Relaxed structures from a DFT study of an O vacancy near the interface of amorphous HfO2 on amorphous InGaZnO4

They can include metastable forms and reference structures, such as a clean host or a free molecule. Learned potentials proposed many of the starting structures, and made any amorphous part.

A reaction's end (Ga20H2Hf40In20O159Zn20, charge +2), relaxed in r2SCAN:
261
Lattice="11 0 0 0 11 0 0 0 26.3517" pbc="T T T"
In 1.747 9.366 0.207
O 4.351 5.764 0.443
O 5.257 0.06 0.459
Ga 0.872 4.376 0.667
O 3.461 8.318 0.684
O 10.286 5.445 0.842
In 9.555 2.271 0.869
O 0.418 7.844 0.898
Zn 5.197 2.019 1.024
Zn 6.926 7.47 1.527
O 7.595 9.781 1.514
O 8.869 7.446 1.727
O 7.135 5.423 1.765
In 4.852 9.595 1.85
In 9.682 9.769 1.84
O 0.664 2.843 1.899
O 0.78 10.231 1.881
Zn 7.278 0.626 2.027
In 1.835 1.054 2.011
O 1.808 5.367 1.983
O 3.635 2.163 2.22
Ga 8.956 5.494 2.244
In 3.634 6.62 2.236
O 6.637 2.426 2.318
Ga 0.668 6.817 2.416
O 9.29 0.856 2.603
O 9.203 3.666 2.711
O 5.388 7.769 2.763
Zn 2.941 3.805 2.877
O 3.225 10.469 2.864
Zn 6.171 4.176 2.974
O 1.98 7.83 3.146
O 5.854 10.9 3.384
O 4.48 4.898 3.455
O 10.383 6.055 3.547
Ga 1.679 9.615 3.596
Zn 4.245 0.966 3.747
In 0.083 3.888 3.771
Zn 8.13 2.45 3.884
O 10.211 9.297 3.873
O 1.213 0.616 4.103
O 1.963 4.051 4.548
O 7.729 6.069 4.49
In 10.185 0.395 4.622
In 9.163 7.649 4.629
In 5.798 7.261 4.762
Ga 6.842 10.433 4.833
O 3.682 6.864 4.917
O 7.319 8.707 4.942
O 6.73 3.357 4.974
O 8.16 0.752 5.204
O 10.223 2.65 5.191
O 3.715 1.774 5.399
O 2.073 9.45 5.447
In 3.642 4.848 5.531
Ga 7.291 4.873 5.854
In 2.019 0.64 6.125
Zn 5.394 2.218 6.095
Ga 3.021 8.028 6.137
O 5.964 0.133 6.304
O 5.671 5.673 6.266
O 9.956 7.547 6.539
O 10.965 10.754 6.496
O 4.791 8.498 6.68
Zn 0.433 8.823 6.841
Ga 10.635 3.068 6.948
Ga 7.724 1.006 7.093
O 0.094 4.782 7.408
O 8.354 4.904 7.358
O 1.859 7.439 7.41
O 3.312 4.492 7.54
Ga 4.89 10.166 7.465
O 0.993 1.932 7.626
Ga 9.777 6.098 7.616
O 6.466 2.295 7.678
Zn 5.572 6.982 7.725
O 3.145 10.72 7.72
O 9.188 2.184 7.764
O 8.464 10.595 8.014
Zn 1.765 5.604 8.088
In 10.385 0.408 8.459
O 7.211 7.276 8.679
O 0.608 9.559 8.834
In 7.784 3.489 8.921
O 5.778 10.445 9.015
Zn 2.002 2.268 9.201
Ga 4.207 4.53 9.247
O 4.497 6.448 9.214
In 7.564 9.207 9.239
O 10.272 6.669 9.341
Ga 2.397 10.003 9.291
Zn 5.466 1.385 9.465
O 3.916 2.673 9.562
O 6.089 4.487 9.987
O 3.668 8.92 10.04
O 2.403 5.375 10.077
Ga 10.898 8.339 10.057
O 2.128 0.466 10.317
O 7.146 1.971 10.27
O 10.056 0.932 10.431
In 6.317 6.608 10.55
Ga 3.157 7.132 10.516
O 9.038 3.962 10.56
O 9.278 9.042 10.575
Ga 9.635 5.686 10.786
O 1.304 2.745 10.974
O 1.405 7.92 11.036
O 6.516 8.783 11.077
Ga 4.936 9.806 11.183
O 5.032 0.644 11.329
In 8.257 0.645 11.368
Zn 0.609 0.57 11.582
In 3.365 1.828 11.609
Ga 1.711 4.407 11.616
O 8.174 6.415 11.608
Zn 6.724 3.329 11.702
O 4.532 6.729 11.821
O 0.018 5.2 11.895
O 3.473 3.912 12.155
In 9.869 3.188 12.402
In 8.578 8.43 12.511
O 0.252 9.928 12.593
O 7.882 2.151 12.896
Ga 4.442 5.248 12.867
Ga 1.059 8.306 12.931
O 4.317 9.395 12.885
O 8.045 10.483 13.028
O 6.158 4.519 13.128
O 10.723 1.51 13.221
O 10.393 7.458 13.309
O 2.599 1 13.357
O 2.042 6.694 13.388
O 1.147 3.868 13.615
Zn 7.761 5.757 13.678
Zn 5.619 8.351 13.725
O 7.282 7.603 13.859
O 9.393 4.552 13.951
Zn 10.188 10.669 13.973
Hf 0.234 5.715 14.076
Zn 3.272 10.328 14.155
Hf 1.345 2.085 14.483
Hf 7.341 0.951 14.619
O 4.261 5.533 14.701
O 1.871 8.85 14.718
O 5.563 2.235 15.076
Hf 3.033 7.167 15.241
Hf 5.643 4.218 15.375
O 8.853 10.84 15.411
O 4.757 8.231 15.483
O 0.533 0.238 15.59
O 7.34 5.134 15.623
O 8.349 2.318 15.748
O 1.621 5.736 15.733
O 5.995 10.823 15.738
O 10.156 6.002 15.849
O 2.785 2.568 15.903
O 0.006 2.71 15.965
Hf 9.174 4.23 16.133
O 3.224 10.745 16.068
Hf 4.46 1.222 16.542
Hf 9.872 1.099 16.61
Hf 1.37 9.702 16.68
O 7.557 7.835 16.925
Hf 5.984 9.093 16.97
O 2.415 7.845 17.136
O 10.778 8.299 17.126
O 5.379 4.306 17.323
Hf 0.538 6.413 17.319
Hf 1.699 3.244 17.532
O 10.868 4.331 17.604
O 8.305 4.643 17.931
O 5.854 1.499 18.022
O 5.144 7.499 18.041
O 10.165 10.59 17.978
Hf 6.769 6.118 18.102
Hf 8.989 8.703 18.189
O 3.422 2.243 18.326
O 7.451 10.046 18.312
O 9.296 2.038 18.359
O 2.127 5.125 18.407
O 2.166 10.236 18.412
O 4.879 10.049 18.54
O 0.933 1.839 18.729
Hf 3.534 8.517 19.015
Hf 5.226 3.221 19.118
O 10.562 6.16 19.232
Hf 9.775 3.86 19.253
O 8.073 7.155 19.256
Hf 6.303 0.267 19.654
Hf 9.918 0.606 19.734
O 5.82 5.282 19.688
O 1.673 7.801 19.704
Hf 2.522 0.764 19.773
O 9.971 8.783 20.094
O 6.845 2.477 20.175
Hf 1.428 5.819 20.169
O 4.537 1.198 20.408
O 0.488 4.076 20.491
O 8.645 4.807 20.582
O 8.226 0.048 20.662
O 0.603 0.052 20.682
O 4.302 7.62 20.701
O 4.231 3.761 20.784
O 2.932 9.835 20.765
O 9.742 2.328 20.915
Hf 9.273 6.723 20.919
Hf 0.755 9.03 21.128
O 2.224 2.046 21.454
Hf 4.725 5.672 21.502
O 6.053 9.963 21.492
Hf 7.562 3.529 21.742
O 0.211 6.901 21.712
O 2.619 5.754 21.764
O 7.883 7.859 21.84
Hf 0.431 2.697 21.978
Hf 4.299 9.19 22.238
Hf 4.159 2.288 22.292
O 6.541 5.198 22.286
Hf 7.962 9.79 22.299
O 10.26 9.592 22.725
O 2.013 8.348 22.829
O 4.028 0.192 22.855
O 6.204 2.41 22.89
O 8.969 5.801 22.91
O 5.151 7.418 23.134
O 4.159 4.243 23.184
O 0.514 4.248 23.289
Hf 1.404 6.198 23.345
O 8.725 3.1 23.376
Hf 7.207 6.758 23.55
O 0.465 1.285 23.574
H 1.973 8.874 23.644
O 8.508 0.325 23.805
O 7.429 8.827 24.094
O 3.307 2.1 24.308
Hf 10.284 10.745 24.387
Hf 9.624 4.635 24.49
O 3.91 9.262 24.51
O 6.148 0.312 24.561
Hf 7.319 2.053 24.622
O 2.925 6.224 24.633
O 10.951 6.391 24.77
Hf 4.173 0.23 24.873
O 5.823 5.769 24.88
H 0.977 9.45 24.929
Hf 4.083 4.336 25.145
Hf 1.402 2.014 25.228
O 8.33 6.208 25.308
Hf 4.502 7.382 25.33
O 5.609 3.023 25.74
O 10.862 3.372 25.711
O 8.294 3.563 25.815
Hf 7.224 10.026 25.783
O 9.413 9.37 25.867
O 10.887 0.829 26.083
O 2.345 3.713 26.062
O 2.493 0.495 26.223
Hf 9.809 7.318 26.161
O 7.978 0.986 26.344
Zn 6.845 4.837 26.292
O 6.077 8.355 26.337

A reaction's end (Ga20H2Hf40In20O159Zn20, charge +2), relaxed in r2SCAN:
261
Lattice="11 0 0 0 11 0 0 0 26.3517" pbc="T T T"
O 7.904 0.992 0.042
H 1.478 6.924 0.003
O 6.097 8.367 0.032
In 1.895 9.445 0.028
O 5.235 0.076 0.462
O 4.382 5.733 0.461
O 0.886 7.53 0.489
O 3.498 8.294 0.712
Ga 0.936 4.272 0.781
In 9.497 2.259 0.872
Zn 5.179 2.03 1.024
O 10.464 5.554 1.093
O 7.592 9.751 1.516
Zn 7.056 7.571 1.562
O 0.756 10.103 1.72
O 7.219 5.504 1.756
O 9.085 7.515 1.762
In 4.858 9.573 1.825
In 9.661 9.791 1.836
In 1.825 0.995 1.904
Zn 7.228 0.622 2.003
O 0.698 2.793 1.998
O 1.909 5.275 2.06
O 3.629 2.108 2.223
O 6.654 2.467 2.292
In 3.656 6.609 2.263
Ga 8.969 5.503 2.421
Ga 0.633 6.644 2.372
O 9.265 0.847 2.591
O 9.219 3.653 2.739
O 5.44 7.761 2.757
O 3.176 10.402 2.809
Zn 6.189 4.22 2.92
Zn 2.987 3.72 2.967
O 1.841 7.782 3.067
O 5.847 10.89 3.372
O 4.51 4.88 3.468
Ga 1.58 9.568 3.533
Zn 4.181 0.88 3.727
O 10.415 6.006 3.683
In 0.126 3.839 3.828
Zn 8.091 2.445 3.862
O 10.276 9.326 3.873
O 1.19 0.561 4.02
O 7.793 6.068 4.442
In 10.184 0.414 4.62
O 2.005 4.013 4.63
In 5.832 7.301 4.749
In 9.236 7.674 4.656
O 3.688 6.896 4.829
Ga 6.856 10.442 4.816
O 7.378 8.723 4.911
O 6.728 3.368 4.978
O 8.16 0.769 5.191
O 10.259 2.615 5.228
O 3.719 1.69 5.389
O 2.054 9.427 5.388
In 3.677 4.9 5.532
Ga 7.316 4.887 5.827
In 2.008 0.603 6.079
Zn 5.39 2.204 6.069
Ga 3.03 8.038 6.081
O 5.709 5.731 6.23
O 5.983 0.122 6.297
O 10.976 10.743 6.486
O 9.966 7.559 6.577
O 4.808 8.49 6.634
Zn 0.463 8.812 6.849
Ga 10.66 3.062 6.977
Ga 7.729 1.009 7.089
O 8.363 4.912 7.344
O 0.107 4.779 7.44
O 1.896 7.427 7.371
Ga 4.892 10.157 7.441
O 3.361 4.526 7.537
O 1.012 1.91 7.62
Ga 9.788 6.097 7.635
O 6.465 2.294 7.663
Zn 5.57 6.994 7.732
O 3.135 10.671 7.676
O 9.196 2.183 7.768
O 8.468 10.593 8.007
Zn 1.79 5.606 8.088
In 10.396 0.396 8.447
O 7.218 7.281 8.676
O 0.609 9.537 8.836
In 7.795 3.489 8.911
O 5.77 10.432 8.998
Zn 2.032 2.253 9.181
O 4.523 6.448 9.239
In 7.569 9.21 9.245
Ga 4.226 4.53 9.259
Ga 2.399 9.989 9.264
Zn 5.494 1.386 9.441
O 10.274 6.68 9.356
O 3.939 2.672 9.538
O 6.107 4.483 9.994
O 3.669 8.902 10.004
O 2.416 5.381 10.083
Ga 10.901 8.347 10.092
O 2.162 0.457 10.289
O 7.174 1.96 10.253
O 10.083 0.924 10.412
In 6.334 6.607 10.55
Ga 3.163 7.134 10.531
O 9.03 3.97 10.565
O 9.272 9.05 10.594
Ga 9.635 5.692 10.794
O 1.343 2.736 10.954
O 1.412 7.906 11.062
O 6.497 8.784 11.075
Ga 4.919 9.824 11.141
O 5.063 0.653 11.303
In 8.29 0.64 11.358
Zn 0.645 0.595 11.559
In 3.396 1.825 11.587
Ga 1.713 4.397 11.622
O 8.178 6.431 11.617
Zn 6.753 3.328 11.694
O 0.014 5.199 11.898
O 4.546 6.737 11.858
O 3.5 3.911 12.124
In 9.863 3.202 12.42
In 8.576 8.44 12.544
O 0.283 9.935 12.56
O 4.24 9.396 12.817
O 7.918 2.155 12.877
Ga 4.458 5.228 12.875
Ga 1.062 8.313 12.958
O 8.063 10.492 13.027
O 6.178 4.516 13.133
O 10.771 1.533 13.195
O 2.649 0.992 13.336
O 10.39 7.466 13.327
O 2.017 6.687 13.433
Zn 5.532 8.254 13.536
O 1.18 3.895 13.582
Zn 7.757 5.771 13.688
O 7.225 7.606 13.844
O 9.382 4.573 13.96
Zn 10.27 10.693 13.956
Hf 0.22 5.704 14.096
Zn 3.264 10.302 14.173
Hf 1.416 2.103 14.452
Hf 7.414 0.949 14.62
O 4.248 5.508 14.705
O 1.841 8.842 14.751
O 5.643 2.238 15.056
Hf 2.977 7.121 15.267
Hf 5.657 4.219 15.374
O 4.705 8.197 15.355
O 8.963 10.863 15.392
O 0.662 0.286 15.533
O 8.424 2.337 15.717
O 7.33 5.187 15.656
O 6.084 10.819 15.737
O 2.864 2.593 15.846
O 1.622 5.647 15.794
O 0.09 2.763 15.931
O 10.167 6.004 15.873
O 3.351 10.704 16.087
Hf 9.162 4.251 16.163
Hf 4.503 1.255 16.514
Hf 9.993 1.131 16.579
Hf 1.302 9.714 16.729
Hf 5.811 9.047 16.803
O 7.483 8.043 16.944
O 2.371 7.83 17.148
O 10.772 8.257 17.122
O 5.371 4.262 17.317
Hf 0.547 6.395 17.382
Hf 1.732 3.315 17.465
O 10.848 4.319 17.631
O 8.277 4.608 17.947
O 5.05 7.4 17.94
O 10.46 10.588 17.857
O 5.827 1.442 18.043
Hf 6.718 6.108 18.121
Hf 9.021 8.744 18.154
O 9.306 1.969 18.308
O 3.445 2.264 18.271
O 2.258 10.227 18.384
O 2.088 5.128 18.497
O 5.082 9.898 18.586
O 7.936 10.386 18.582
O 1.001 1.938 18.657
Hf 3.516 8.477 19.033
Hf 5.199 3.196 19.115
O 8.08 7.171 19.193
Hf 9.765 3.784 19.271
O 10.549 6.137 19.27
Hf 9.651 0.43 19.653
Hf 2.509 0.817 19.694
O 5.809 5.283 19.681
O 1.649 7.772 19.73
Hf 6.28 0.237 19.753
O 9.946 8.89 20.034
O 6.813 2.476 20.162
Hf 1.352 5.763 20.276
O 4.519 1.227 20.387
O 0.472 0.152 20.637
O 8.608 4.783 20.555
O 0.389 4.036 20.657
O 4.242 7.59 20.712
O 2.898 9.886 20.717
O 9.63 2.228 20.792
O 4.168 3.8 20.769
O 8.094 0.148 20.938
Hf 9.227 6.701 20.889
Hf 0.759 9.101 21.115
O 2.236 2.009 21.384
Hf 4.677 5.675 21.533
O 5.955 9.909 21.521
Hf 7.527 3.507 21.719
O 0.132 6.946 21.721
O 7.845 7.815 21.843
Hf 0.353 2.333 21.855
O 2.533 5.788 21.904
Hf 4.105 2.325 22.286
O 6.503 5.194 22.265
Hf 4.135 9.205 22.296
Hf 7.865 9.749 22.374
O 2.018 8.518 22.732
O 10.153 9.52 22.681
O 3.983 0.213 22.86
O 6.145 2.407 22.882
O 8.933 5.693 22.889
O 4.159 4.299 23.194
O 5.092 7.422 23.17
O 8.677 2.957 23.312
Hf 1.502 6.714 23.338
O 0.552 0.946 23.458
O 0.414 3.553 23.491
Hf 7.203 6.705 23.546
O 8.473 0.186 23.968
O 7.394 8.737 24.15
O 3.249 2.165 24.256
Hf 9.67 4.476 24.357
Hf 10.325 10.605 24.372
O 6.114 0.277 24.542
Hf 7.275 2.012 24.595
O 3.887 9.308 24.608
O 10.968 6.24 24.668
O 2.884 6.332 24.748
Hf 4.129 0.305 24.864
O 5.854 5.771 24.893
H 0.942 9.355 24.868
Hf 1.219 2.157 25
Hf 4.054 4.335 25.158
O 8.401 6.189 25.322
Hf 4.553 7.398 25.355
O 5.558 2.992 25.716
O 8.256 3.553 25.719
Hf 7.226 10.028 25.763
O 10.771 3.452 25.91
O 9.489 9.247 25.912
O 10.805 0.923 25.954
O 2.31 3.701 26.031
Hf 9.865 7.208 26.13
O 2.434 0.565 26.161
Zn 6.893 4.864 26.289

A reaction's end (Ga20H2Hf40In20O159Zn20, charge +2), relaxed in r2SCAN:
261
Lattice="11 0 0 0 11 0 0 0 26.3517" pbc="T T T"
O 7.945 0.992 0.027
O 6.048 8.358 0.008
In 1.737 9.347 0.212
O 4.338 5.749 0.433
O 5.243 0.056 0.458
Ga 0.864 4.363 0.668
O 3.448 8.299 0.677
In 9.548 2.259 0.87
O 10.279 5.43 0.852
O 0.408 7.824 0.898
Zn 5.194 2.01 1.022
Zn 6.908 7.444 1.523
O 7.588 9.77 1.52
O 8.851 7.423 1.727
O 7.121 5.401 1.756
In 4.852 9.576 1.838
In 9.674 9.753 1.839
O 0.654 2.832 1.9
O 0.773 10.216 1.882
Zn 7.271 0.617 2.038
In 1.826 1.043 1.998
O 1.799 5.351 1.99
O 3.622 2.155 2.213
Ga 8.941 5.481 2.248
In 3.622 6.605 2.225
O 6.611 2.412 2.342
Ga 0.657 6.803 2.418
O 9.286 0.843 2.604
O 9.19 3.652 2.708
O 5.373 7.751 2.765
O 3.222 10.458 2.85
Zn 2.934 3.789 2.89
Zn 6.155 4.168 2.979
O 1.973 7.817 3.143
O 5.846 10.879 3.386
O 4.466 4.893 3.462
O 10.372 6.043 3.551
Ga 1.682 9.605 3.589
Zn 4.243 0.956 3.734
In 0.075 3.88 3.765
Zn 8.119 2.445 3.888
O 10.194 9.287 3.872
O 1.208 0.61 4.093
O 7.715 6.058 4.482
In 10.178 0.387 4.614
O 1.952 4.038 4.559
In 9.148 7.639 4.626
In 5.782 7.253 4.762
Ga 6.834 10.422 4.838
O 3.667 6.858 4.929
O 6.724 3.353 4.983
O 7.305 8.694 4.953
O 8.152 0.743 5.203
O 10.214 2.648 5.188
O 3.715 1.768 5.388
O 2.064 9.446 5.44
In 3.627 4.845 5.539
Ga 7.282 4.872 5.857
In 2.013 0.641 6.109
Zn 5.391 2.212 6.09
Ga 3.009 8.029 6.143
O 5.961 0.127 6.313
O 5.663 5.672 6.273
O 9.946 7.546 6.535
O 10.957 10.753 6.49
O 4.78 8.494 6.687
Zn 0.417 8.824 6.839
Ga 10.633 3.075 6.94
Ga 7.722 1.006 7.089
O 0.085 4.786 7.423
O 8.347 4.91 7.359
O 1.846 7.451 7.42
Ga 4.879 10.163 7.468
O 0.991 1.935 7.61
O 3.3 4.511 7.552
Ga 9.769 6.105 7.621
O 6.462 2.293 7.679
Zn 5.563 6.982 7.73
O 3.135 10.721 7.704
O 9.185 2.187 7.754
O 8.456 10.6 8.024
Zn 1.753 5.618 8.103
In 10.381 0.416 8.449
O 7.209 7.28 8.679
O 0.588 9.565 8.836
In 7.79 3.49 8.918
O 5.761 10.439 9.026
Zn 2.013 2.274 9.175
O 4.508 6.447 9.239
In 7.56 9.208 9.248
Ga 4.204 4.535 9.256
O 10.26 6.693 9.343
Ga 2.379 10.002 9.269
Zn 5.487 1.401 9.447
O 3.924 2.678 9.54
O 6.094 4.482 9.997
O 3.659 8.913 9.991
O 2.4 5.395 10.089
Ga 10.888 8.359 10.078
O 2.145 0.472 10.293
O 7.168 1.968 10.264
O 10.065 0.949 10.419
In 6.325 6.603 10.547
Ga 3.154 7.147 10.527
O 9.032 3.979 10.557
O 9.263 9.06 10.597
Ga 9.628 5.703 10.784
O 1.322 2.753 10.951
O 1.403 7.93 11.045
O 6.49 8.785 11.082
Ga 4.916 9.839 11.12
O 5.056 0.668 11.311
In 8.276 0.64 11.365
Zn 0.629 0.608 11.557
In 3.383 1.834 11.582
Ga 1.707 4.41 11.62
O 8.172 6.435 11.615
Zn 6.735 3.325 11.7
O 0.008 5.215 11.889
O 4.543 6.747 11.857
O 3.493 3.918 12.12
In 9.861 3.203 12.399
In 8.566 8.447 12.544
O 0.277 9.954 12.56
O 4.229 9.405 12.796
O 7.911 2.159 12.887
Ga 4.449 5.235 12.871
Ga 1.061 8.334 12.941
O 8.061 10.497 13.039
O 6.169 4.52 13.133
O 10.764 1.545 13.204
O 2.644 1.012 13.339
O 10.387 7.485 13.312
O 2.021 6.712 13.401
Zn 5.524 8.255 13.502
O 1.177 3.908 13.577
Zn 7.752 5.775 13.677
O 7.217 7.611 13.845
O 9.381 4.572 13.946
Zn 10.269 10.698 13.966
Hf 0.215 5.725 14.067
Zn 3.266 10.319 14.152
Hf 1.406 2.118 14.45
Hf 7.416 0.961 14.628
O 4.242 5.521 14.701
O 1.843 8.865 14.739
O 5.636 2.248 15.069
Hf 2.982 7.151 15.241
O 4.719 8.215 15.338
Hf 5.65 4.231 15.372
O 8.963 10.87 15.404
O 0.659 0.292 15.538
O 7.33 5.19 15.648
O 8.425 2.339 15.739
O 1.607 5.694 15.739
O 6.086 10.832 15.742
O 10.147 6.02 15.844
O 2.858 2.599 15.855
O 0.086 2.757 15.939
Hf 9.163 4.255 16.142
O 3.345 10.721 16.069
Hf 4.499 1.262 16.523
Hf 9.997 1.125 16.596
Hf 1.34 9.74 16.734
Hf 5.85 9.045 16.779
O 7.524 8.044 16.95
O 2.393 7.859 17.13
O 10.783 8.288 17.098
O 5.383 4.276 17.317
Hf 0.528 6.413 17.322
Hf 1.74 3.306 17.474
O 10.85 4.334 17.612
O 8.286 4.614 17.938
O 5.074 7.409 17.914
O 10.497 10.595 17.881
O 5.854 1.452 18.041
Hf 6.744 6.121 18.114
Hf 9.049 8.744 18.177
O 9.318 1.963 18.342
O 3.461 2.277 18.285
O 2.116 5.163 18.408
O 2.334 10.254 18.389
O 5.134 9.903 18.569
O 7.977 10.39 18.591
O 1.011 1.915 18.658
Hf 3.562 8.503 19.004
Hf 5.232 3.199 19.105
Hf 9.774 3.782 19.243
O 10.558 6.219 19.216
O 8.084 7.179 19.212
Hf 6.34 0.269 19.724
Hf 9.743 0.451 19.691
Hf 2.493 0.808 19.742
O 5.824 5.295 19.673
O 1.681 7.826 19.704
O 9.963 8.888 20.081
O 6.853 2.472 20.164
Hf 1.402 5.839 20.169
O 4.527 1.191 20.396
O 0.45 4.093 20.499
O 0.557 0.06 20.591
O 8.652 4.774 20.563
O 4.302 7.607 20.677
O 9.752 2.256 20.846
O 4.247 3.753 20.776
O 2.913 9.846 20.777
O 8.158 0.177 20.938
Hf 9.259 6.693 20.896
Hf 0.763 9.073 21.125
O 2.209 2.047 21.45
Hf 4.71 5.665 21.504
O 6.031 9.917 21.512
Hf 7.564 3.507 21.742
O 0.184 6.905 21.701
O 2.605 5.751 21.753
O 7.901 7.841 21.845
Hf 0.396 2.657 21.945
Hf 4.27 9.182 22.239
Hf 4.147 2.28 22.287
O 6.531 5.174 22.27
Hf 7.931 9.768 22.366
O 10.274 9.589 22.737
O 2.002 8.336 22.824
O 4.019 0.189 22.855
O 6.196 2.401 22.891
O 8.952 5.75 22.89
O 5.133 7.386 23.116
O 4.145 4.238 23.177
O 0.499 4.222 23.275
Hf 1.386 6.179 23.335
O 8.741 3.044 23.357
Hf 7.2 6.724 23.54
O 0.456 1.268 23.569
H 1.95 8.85 23.645
O 8.495 0.263 23.909
O 7.4 8.775 24.132
O 3.307 2.098 24.31
Hf 10.302 10.717 24.405
Hf 9.623 4.605 24.468
O 3.907 9.248 24.5
O 6.138 0.293 24.559
Hf 7.315 2.029 24.62
O 2.908 6.215 24.625
O 10.937 6.367 24.763
Hf 4.164 0.218 24.872
O 5.816 5.757 24.876
H 0.977 9.423 24.933
Hf 4.072 4.321 25.14
Hf 1.394 2.009 25.215
O 8.326 6.18 25.294
Hf 4.494 7.368 25.321
O 5.604 3.016 25.74
O 10.854 3.36 25.712
O 8.288 3.545 25.791
Hf 7.225 10.02 25.794
O 9.415 9.347 25.887
O 10.885 0.823 26.09
O 2.333 3.706 26.058
O 2.479 0.483 26.212
Hf 9.797 7.289 26.163
Zn 6.839 4.813 26.283
